Relaxed structures: BaZnAl3

In BaZnAl3, every Al atom was replaced by Si, Ge or In. Each began in the structure of BaZnAl3, and the atoms and the lattice relaxed within its symmetry.

BaZnAl3 (I4mm), relaxed in LDA (GPAW):
{"group": "I4mm", "cell": {"a": 4.375, "c": 11.204}, "sites": [["Al", "2a", 0, 0, 0.3856], ["Al", "4b", 0, 0.5, 0.2445], ["Ba", "2a", 0, 0, 0.9978], ["Zn", "2a", 0, 0, 0.6178]]}

BaZnAl3 (I4mm), relaxed in MS-PBEl (VASP):
{"group": "I4mm", "cell": {"a": 4.454, "c": 11.532}, "sites": [["Al", "2a", 0, 0, 0.3832], ["Al", "4b", 0, 0.5, 0.246], ["Ba", "2a", 0, 0, 0.9978], ["Zn", "2a", 0, 0, 0.6171]]}

BaZnAl3 (I4mm), relaxed in HSE06 (our DFT code):
{"group": "I4mm", "cell": {"a": 4.422, "c": 11.659}, "sites": [["Al", "2a", 0, 0, 0.3839], ["Al", "4b", 0, 0.5, 0.2467], ["Ba", "2a", 0, 0, 0.9984], ["Zn", "2a", 0, 0, 0.6144]]}

BaZnSi3 (I4mm), relaxed in PBEsol (our DFT code):
{"group": "I4mm", "cell": {"a": 4.51, "c": 9.748}, "sites": [["Ba", "2a", 0, 0, 0.9979], ["Si", "2a", 0, 0, 0.3655], ["Si", "4b", 0, 0.5, 0.25], ["Zn", "2a", 0, 0, 0.6267]]}

BaZnSi3 (I4mm), relaxed in LDA (GPAW):
{"group": "I4mm", "cell": {"a": 4.487, "c": 9.687}, "sites": [["Ba", "2a", 0, 0, 0.9979], ["Si", "2a", 0, 0, 0.366], ["Si", "4b", 0, 0.5, 0.2493], ["Zn", "2a", 0, 0, 0.6275]]}

BaZnSi3 (I4mm), relaxed in r2SCAN+SOC (our DFT code):
{"group": "I4mm", "cell": {"a": 4.555, "c": 9.915}, "sites": [["Ba", "2a", 0, 0, 0.9983], ["Si", "2a", 0, 0, 0.3639], ["Si", "4b", 0, 0.5, 0.2502], ["Zn", "2a", 0, 0, 0.6274]]}

BaZnSi3 (I4mm), relaxed in MS-PBEl (VASP):
{"group": "I4mm", "cell": {"a": 4.545, "c": 9.933}, "sites": [["Ba", "2a", 0, 0, 0.9977], ["Si", "2a", 0, 0, 0.3632], ["Si", "4b", 0, 0.5, 0.2502], ["Zn", "2a", 0, 0, 0.6288]]}

BaZnSi3 (I4mm), relaxed in HSE06 (our DFT code):
{"group": "I4mm", "cell": {"a": 4.546, "c": 9.943}, "sites": [["Ba", "2a", 0, 0, 0.9989], ["Si", "2a", 0, 0, 0.3637], ["Si", "4b", 0, 0.5, 0.251], ["Zn", "2a", 0, 0, 0.6255]]}

BaZnGe3 (I4mm), relaxed in LDA (GPAW):
{"group": "I4mm", "cell": {"a": 4.656, "c": 9.806}, "sites": [["Ba", "2a", 0, 0, 0.9956], ["Ge", "2a", 0, 0, 0.3736], ["Ge", "4b", 0, 0.5, 0.2453], ["Zn", "2a", 0, 0, 0.6303]]}

BaZnGe3 (I4mm), relaxed in r2SCAN+SOC (our DFT code):
{"group": "I4mm", "cell": {"a": 4.74, "c": 10.039}, "sites": [["Ba", "2a", 0, 0, 0.9959], ["Ge", "2a", 0, 0, 0.3723], ["Ge", "4b", 0, 0.5, 0.2457], ["Zn", "2a", 0, 0, 0.6305]]}

BaZnGe3 (I4mm), relaxed in MS-PBEl (VASP):
{"group": "I4mm", "cell": {"a": 4.737, "c": 10.075}, "sites": [["Ba", "2a", 0, 0, 0.9958], ["Ge", "2a", 0, 0, 0.3725], ["Ge", "4b", 0, 0.5, 0.2459], ["Zn", "2a", 0, 0, 0.6299]]}

BaZnGe3 (I4mm), relaxed in HSE06 (our DFT code):
{"group": "I4mm", "cell": {"a": 4.734, "c": 10.123}, "sites": [["Ba", "2a", 0, 0, 0.997], ["Ge", "2a", 0, 0, 0.3707], ["Ge", "4b", 0, 0.5, 0.2477], ["Zn", "2a", 0, 0, 0.627]]}

BaZnIn3 (I4mm), relaxed in LDA (GPAW):
{"group": "I4mm", "cell": {"a": 4.662, "c": 11.62}, "sites": [["Ba", "2a", 0, 0, 0.0008], ["In", "2a", 0, 0, 0.3923], ["In", "4b", 0, 0.5, 0.24], ["Zn", "2a", 0, 0, 0.6171]]}

BaZnIn3 (I4mm), relaxed in r2SCAN+SOC (our DFT code):
{"group": "I4mm", "cell": {"a": 4.78, "c": 11.987}, "sites": [["Ba", "2a", 0, 0, 0.002], ["In", "2a", 0, 0, 0.3913], ["In", "4b", 0, 0.5, 0.2404], ["Zn", "2a", 0, 0, 0.6161]]}

BaZnIn3 (I4mm), relaxed in MS-PBEl (VASP):
{"group": "I4mm", "cell": {"a": 4.806, "c": 11.949}, "sites": [["Ba", "2a", 0, 0, 0.0002], ["In", "2a", 0, 0, 0.3914], ["In", "4b", 0, 0.5, 0.2401], ["Zn", "2a", 0, 0, 0.6183]]}

BaZnIn3 (I4mm), relaxed in HSE06 (our DFT code):
{"group": "I4mm", "cell": {"a": 4.765, "c": 12.196}, "sites": [["Ba", "2a", 0, 0, 0.0024], ["In", "2a", 0, 0, 0.3916], ["In", "4b", 0, 0.5, 0.2413], ["Zn", "2a", 0, 0, 0.6135]]}

BaZnSi3 (I4mm), held on the lattice of BaZnAl3, relaxed in r2SCAN (our DFT code):
{"group": "I4mm", "cell": {"a": 4.434, "c": 11.549}, "sites": [["Ba", "2a", 0, 0, 0.9966], ["Si", "2a", 0, 0, 0.3492], ["Si", "4b", 0, 0.5, 0.2481], ["Zn", "2a", 0, 0, 0.648]]}

BaZnSi3 (I4mm), held on the lattice of BaZnAl3, relaxed in PBEsol (our DFT code):
{"group": "I4mm", "cell": {"a": 4.398, "c": 11.371}, "sites": [["Ba", "2a", 0, 0, 0.9969], ["Si", "2a", 0, 0, 0.3546], ["Si", "4b", 0, 0.5, 0.2488], ["Zn", "2a", 0, 0, 0.6409]]}

BaZnSi3 (I4mm), held on the lattice of BaZnAl3, relaxed in LDA (GPAW):
{"group": "I4mm", "cell": {"a": 4.374, "c": 11.206}, "sites": [["Ba", "2a", 0, 0, 0.9973], ["Si", "2a", 0, 0, 0.3558], ["Si", "4b", 0, 0.5, 0.2482], ["Zn", "2a", 0, 0, 0.6407]]}

BaZnSi3 (I4mm), held on the lattice of BaZnAl3, relaxed in r2SCAN+SOC (our DFT code):
{"group": "I4mm", "cell": {"a": 4.432, "c": 11.556}, "sites": [["Ba", "2a", 0, 0, 0.9967], ["Si", "2a", 0, 0, 0.3492], ["Si", "4b", 0, 0.5, 0.2481], ["Zn", "2a", 0, 0, 0.648]]}

BaZnSi3 (I4mm), held on the lattice of BaZnAl3, relaxed in MS-PBEl (VASP):
{"group": "I4mm", "cell": {"a": 4.454, "c": 11.532}, "sites": [["Ba", "2a", 0, 0, 0.997], ["Si", "2a", 0, 0, 0.3485], ["Si", "4b", 0, 0.5, 0.2483], ["Zn", "2a", 0, 0, 0.648]]}

BaZnSi3 (I4mm), held on the lattice of BaZnAl3, relaxed in HSE06 (our DFT code):
{"group": "I4mm", "cell": {"a": 4.421, "c": 11.663}, "sites": [["Ba", "2a", 0, 0, 0.9952], ["Si", "2a", 0, 0, 0.3493], ["Si", "4b", 0, 0.5, 0.2498], ["Zn", "2a", 0, 0, 0.6459]]}
